Relaxed surfaces of HgSSeO7 (P21/c)

Miller indices refer to the conventional cell with roughly a = 5.1 Å, b = 16.1 Å, c = 7.3 Å, beta = 108.1°. A slab's termination, or an adsorbate's site, needn't be the most stable one. Unless it was free, the lattice is the bulk crystal's, which may come from another functional.

A (010) slab (4 Hg, 28 O, 4 S and 4 Se atoms), relaxed in r2SCAN+rVV10:
40
Lattice="5.1533 0 0 -2.3964 6.9674 0 0 0 30.6317" pbc="T T F"
O -0.695 4.566 7.327
S -0.101 5.085 8.506
O 1.337 5.133 8.619
O -0.598 6.651 8.556
O 1.075 2.014 9.464
Hg 2.698 3.395 9.84
O -0.66 4.512 9.784
Se 1.372 0.503 10.096
O -2.295 6.715 10.7
O 2.743 0.631 10.96
O -0.847 2.826 11.915
O 1.702 3.965 11.914
Se 0.227 3.821 12.579
Hg 1.322 6.906 12.949
O -0.32 5.305 13.015
O 0.573 0.812 13.299
O 0.557 3.102 14.218
O 2.576 1.655 14.283
S 1.13 1.606 14.409
O 2.135 5.684 14.912
O 0.622 1.284 15.72
S 1.627 5.361 16.222
O 0.181 5.312 16.349
O 2.2 3.866 16.414
O 2.184 6.155 17.333
O 3.077 1.662 17.617
Hg 1.435 0.061 17.683
Se 2.53 3.146 18.053
O 1.055 3.003 18.718
O 3.604 4.141 18.716
O 0.014 6.337 19.672
O 5.052 0.253 19.931
Se 1.385 6.465 20.536
O 3.417 2.456 20.848
Hg 0.059 3.572 20.792
O 1.682 4.954 21.167
O 1.42 1.834 22.013
O 3.355 0.317 22.075
S 2.858 1.882 22.126
O 3.452 2.401 23.304

A (010) slab (4 Hg, 28 O, 4 S and 4 Se atoms), relaxed in r2SCAN+rVV10:
40
Lattice="5.1533 0 0 -2.3964 6.9674 0 0 0 29.0877" pbc="T T F"
O -0.634 3.166 6.768
O 1.91 4.238 7.261
Se 0.371 4.018 7.653
O -0.272 5.494 8.176
O 0.34 0.93 8.431
Hg 1.313 6.831 8.45
O 0.374 3.206 9.348
O 2.349 1.732 9.43
S 0.908 1.734 9.566
O 2.313 5.591 10.352
O 0.376 1.375 10.857
S 1.686 5.238 11.598
O 0.243 5.294 11.642
O 2.125 3.703 11.774
O 3.015 1.465 12.792
O 2.249 5.941 12.783
Hg 1.318 0.09 12.881
Se 2.589 2.959 13.366
O 3.794 3.846 13.931
O 1.194 2.811 14.175
O -0.004 6.295 14.912
O 4.992 0.362 15.156
Se 1.391 6.442 15.722
Hg 0.12 3.574 16.207
O 3.447 2.457 16.305
O 1.817 4.949 16.296
O 3.323 0.22 17.314
O 1.442 1.81 17.446
S 2.884 1.754 17.49
O -0.822 4.859 18.231
O 3.511 2.107 18.735
S -0.29 5.218 19.522
O 1.151 5.215 19.657
O -0.824 6.69 19.74
Hg 2.511 3.347 20.637
O -0.859 4.414 20.656
O 0.926 2.01 20.912
Se 1.57 0.534 21.435
O 3.108 0.754 21.827
O -1.832 6.65 22.32

A (10-1) slab (12 Hg, 84 O, 12 S and 12 Se atoms), relaxed in r2SCAN+rVV10:
120
Lattice="7.493 0 0 0 15.8395 0 0 0 30.638" pbc="T T F"
O 2.785 13.111 7.185
O 5.406 13.69 7.537
O 5.314 0.896 7.985
Se 4.011 13.041 8.191
Hg 7.091 13.567 8.755
O 4.404 11.686 8.973
O 1.915 0.013 9.223
S 5.894 0.968 9.277
O 3.369 3.366 9.278
O 6.784 2.171 9.416
O 3.751 14.243 9.568
O 2.101 10.153 9.665
O 7.099 11.247 9.72
O 1.46 13.485 9.715
O 6.541 15.623 9.818
S 2.286 14.716 10.01
O 1.999 7.034 10.16
O 4.721 1.186 10.365
Se 3.991 2.828 10.644
Se 0.827 10.642 10.578
Hg 0.934 2.187 10.703
Hg 3.883 10.345 10.938
O 0.272 9.064 11.219
O 5.174 3.607 11.408
S 2.633 7.036 11.429
O 2.385 14.92 11.438
O 0.513 4.439 11.615
O 3.549 5.877 11.586
O 2.789 2.305 11.698
O 6.762 13.58 11.825
O 3.197 8.282 11.919
O 1.405 11.419 11.886
O 5.971 7.7 11.957
O 5.74 10.158 12.01
O 4.226 12.548 12.011
S 6.563 8.956 12.309
O 6.879 0.98 12.476
O 1.49 6.795 12.588
Se 5.504 13.152 12.791
Se 0.97 5.137 12.999
Hg 5.171 5.497 12.977
Hg 1.188 13.447 13.084
O 4.992 14.755 13.406
O 7.134 9.082 13.627
S 7.473 0.91 13.784
O 2.212 4.512 13.82
O 7.162 5.511 13.946
O 0.914 2.036 13.96
O 3.891 10.223 14.11
O 6.115 12.392 14.092
O 4.967 3.421 14.19
O 0.474 15.458 14.208
O 3.311 0.347 14.275
O 2.967 13.741 14.359
O 1.423 11.401 14.586
S 3.862 14.895 14.585
O 3.961 6.833 14.78
O 6.303 1.142 14.891
Se 2.733 10.68 15.179
Hg 2.619 2.523 15.274
Hg 5.867 10.443 15.364
Se 5.754 2.76 15.459
O 2.184 9.061 15.748
O 4.525 14.752 15.858
O 7.064 3.481 16.052
S 4.624 6.975 16.053
O 5.52 5.821 16.279
O 0.519 7.538 16.43
O 5.175 8.266 16.363
O 3.519 11.341 16.448
O 4.595 2.303 16.528
O 2.372 4.472 16.546
O 0.079 9.956 16.678
O 1.325 13.431 16.692
O 6.275 12.432 16.818
S 1.013 8.83 16.854
O 1.353 1.163 17.011
O 3.495 6.835 17.232
Hg 7.299 5.527 17.554
Se 0.024 13.057 17.639
Hg 3.316 13.417 17.661
Se 2.983 5.232 17.847
O 6.997 14.715 18.05
O 1.608 8.9 18.162
S 1.924 1.036 18.329
O 2.747 2.238 18.628
O 4.261 4.629 18.627
O 5.29 0.363 18.719
O 2.515 15.62 18.681
O 7.081 3.5 18.752
O 1.725 5.66 18.813
O 5.697 10.225 18.94
O 0.48 12.358 19.023
O 4.937 13.797 19.052
O 6.102 7 19.2
O 3.313 11.527 19.23
S 5.853 14.955 19.209
O 0.721 1.144 19.419
Hg 4.603 2.426 19.7
Hg 0.06 10.106 19.935
Se 4.496 10.747 19.994
Se 0.167 2.722 20.06
O 3.765 9.106 20.273
O 6.488 14.954 20.478
S 6.201 6.796 20.628
O 1.946 7.704 20.82
O 1.387 3.328 20.918
O 7.027 5.565 20.923
O 6.386 2.233 20.973
O 4.735 6.323 21.07
O 1.703 10.091 21.222
O 6.571 7.933 21.415
S 2.593 8.888 21.361
O 5.118 11.286 21.36
O 4.083 3.766 21.665
Hg 1.396 5.647 21.883
Se 4.476 5.121 22.447
O 3.173 8.815 22.653
O 3.081 5.77 23.101
O 5.702 5.192 23.453

A (11-1) slab (12 Hg, 84 O, 12 S and 12 Se atoms), relaxed in r2SCAN+rVV10:
120
Lattice="7.493 0 0 -1.8961 16.5485 0 0 0 29.1871" pbc="T T F"
O 0.827 14.255 7.109
O 3.418 14.905 7.604
Se 2.059 14.054 8.089
O 0.446 7.722 8.336
O 2.576 12.604 8.574
O 0.329 10.889 8.663
Hg 5.1 14.423 8.723
O 4.905 1.027 8.877
O 6.056 4.898 8.899
O 5.302 11.897 8.952
O 1.939 6.216 9.458
S 0.978 7.35 9.598
O -0.547 14.11 9.625
Se -0.96 11.131 9.651
O 1.727 14.913 9.686
O -0.149 16.525 9.833
O 6.029 9.429 9.884
Hg 2.073 10.652 9.98
S 5.562 0.805 10.112
O 4.223 7.933 10.145
S 0.262 15.221 10.256
O 4.403 16.125 10.318
Se 6.671 5.076 10.36
O 6.359 1.997 10.543
O -0.21 6.78 10.538
O 1.476 8.417 10.462
Hg 3.525 5.587 10.72
O 3.284 3.149 10.868
O 0.444 4.2 10.85
S 4.806 9.023 10.866
O 3.978 10.261 10.92
O -0.407 11.563 11.117
O 4.412 0.672 11.274
O 5.478 5.177 11.531
O 2.355 12.537 11.591
O 4.877 13.613 11.693
O 0.386 15.003 11.678
Hg 0.6 1.886 11.759
Se 3.77 2.151 12.049
O 5.346 8.747 12.175
Se 3.627 12.915 12.507
O 2.123 6.387 12.686
O 2.438 1.482 12.785
Hg -0.721 13.129 12.868
O 4.923 2.594 13.07
O 2.073 9.793 13.079
O 6.8 0.123 13.295
O 0.365 3.58 13.549
O 4.263 11.832 13.537
O 3.112 14.289 13.536
O -0.436 10.759 13.734
O 3.674 4.973 13.802
S 2.739 6.112 13.963
O 0.306 8.196 14.214
Hg 4.035 9.556 14.207
Se 0.86 9.919 14.19
O 1.058 13.085 14.152
O 6.134 6.534 14.492
O -1.423 14.858 14.479
S 5.536 16.197 14.496
O 3.255 7.239 14.695
S 1.957 14.125 14.692
O 1.423 15.464 14.708
O 0.838 0.688 15.036
Se 1.036 3.855 14.997
Hg 5.354 4.218 14.98
O 1.59 5.578 14.973
S -0.842 7.662 15.224
O 5.715 8.8 15.385
O 2.332 3.015 15.453
O 5.127 1.942 15.65
O 1.531 10.193 15.638
O 4.381 16.033 15.652
O 2.589 13.651 15.892
O -0.177 3.981 16.108
O 4.466 11.179 16.117
Hg 2.617 0.644 16.319
O -0.542 12.292 16.402
O -0.227 7.387 16.501
Se 5.762 0.858 16.68
O 4.043 5.027 17.012
Se 5.619 11.622 17.139
Hg 1.296 11.888 17.428
O 4.512 0.161 17.494
O -0.386 15.318 17.509
O 7.035 1.236 17.596
O 3.911 8.596 17.656
O 4.977 13.101 17.913
O 2.303 2.211 18.07
O 5.411 3.513 18.267
S 4.583 4.75 18.321
O 1.452 9.573 18.337
O 6.105 10.624 18.319
Hg 5.864 8.186 18.467
O 2.106 6.993 18.65
O 3.03 11.777 18.644
O 0.42 5.357 18.725
Se 2.718 8.698 18.827
O 3.09 14.197 18.869
S -0.262 15.101 18.931
O 5.166 5.841 19.042
S 3.827 12.968 19.075
Hg -0.177 3.121 19.207
O 3.361 4.345 19.303
O 0.149 13.797 19.354
Se 2.857 2.643 19.536
O -1.727 15.409 19.501
S 0.918 6.424 19.589
O 0.547 16.212 19.562
O -0.043 7.557 19.729
O 4.087 1.877 20.235
O 3.333 8.875 20.288
O 4.484 12.746 20.31
O 1.567 2.884 20.524
Hg 2.393 15.899 20.464
O 6.813 1.169 20.613
O 1.45 6.051 20.851
Se 5.434 16.268 21.098
O 4.075 15.417 21.584
O -0.827 16.067 22.078

A (010) slab (8 Hg, 56 O, 8 S and 8 Se atoms), relaxed in r2SCAN+rVV10 with the first 44 atoms held:
80
Lattice="5.1533 0 0 -2.3964 6.9674 0 0 0 46.4712" pbc="T T F"
S 1.052 1.651 14.349
O 2.221 5.641 14.99
O 0.536 1.326 15.642
S 1.705 5.316 16.283
O 0.271 5.31 16.412
O 2.217 3.812 16.48
O 2.294 6.066 17.403
O 3.061 1.596 17.545
Hg 1.443 0.085 17.674
Se 2.62 3.08 18.06
O 3.776 3.975 18.685
O 1.207 2.962 18.83
O 0.009 6.445 19.722
O 4.975 0.491 19.866
Se 1.421 6.564 20.491
Hg 0.245 3.569 20.877
O 1.863 5.08 21.007
O 3.492 2.582 21.149
O 3.415 0.328 22.071
O 1.469 1.826 22.139
S 2.903 1.833 22.269
O -0.662 4.81 22.91
O 3.419 2.157 23.562
S -0.146 5.135 24.202
O 1.287 5.141 24.332
O -0.658 6.639 24.4
O -0.735 4.385 25.322
O 0.894 1.888 25.465
Hg 2.512 3.399 25.594
Se 1.335 0.404 25.98
O -2.218 6.476 26.605
O 2.748 0.522 26.75
O 1.549 4.006 27.641
O -1.02 2.993 27.786
Se 0.137 3.887 28.411
Hg 1.314 6.882 28.797
O -0.304 5.371 28.926
O 0.463 0.902 29.069
O 0.54 3.155 29.991
O 2.486 1.657 30.059
S 1.052 1.651 30.189
O 2.221 5.641 30.829
O 0.536 1.326 31.481
S 1.705 5.316 32.122
O -0.743 4.659 7.274
S -0.133 5.166 8.45
O -0.598 6.737 8.514
O 1.306 5.188 8.555
O 1.059 2.092 9.432
O -0.694 4.593 9.731
Hg 2.678 3.464 9.766
Se 1.349 0.574 10.059
O 2.812 6.793 10.622
O 2.697 0.682 10.952
O -0.916 2.942 11.882
O 1.651 4.057 11.86
Se 0.188 3.901 12.543
O -0.335 5.39 13.024
Hg 1.313 6.888 12.959
O 0.481 0.882 13.22
O 2.495 1.68 14.213
O 0.513 3.164 14.169
O 2.244 3.804 32.303
O 0.262 5.288 32.258
O 2.276 6.086 33.251
O 3.092 1.578 33.447
Hg 1.444 0.08 33.513
Se 2.569 3.067 33.928
O 1.106 2.911 34.611
O 3.673 4.025 34.589
O 0.06 6.286 35.519
O -0.055 0.174 35.849
Se 1.408 6.394 36.412
O 3.451 2.374 36.74
Hg 0.079 3.503 36.705
O 1.698 4.875 37.039
O 1.451 1.779 37.916
O 3.355 0.23 37.957
S 2.89 1.801 38.021
O 3.5 2.308 39.197
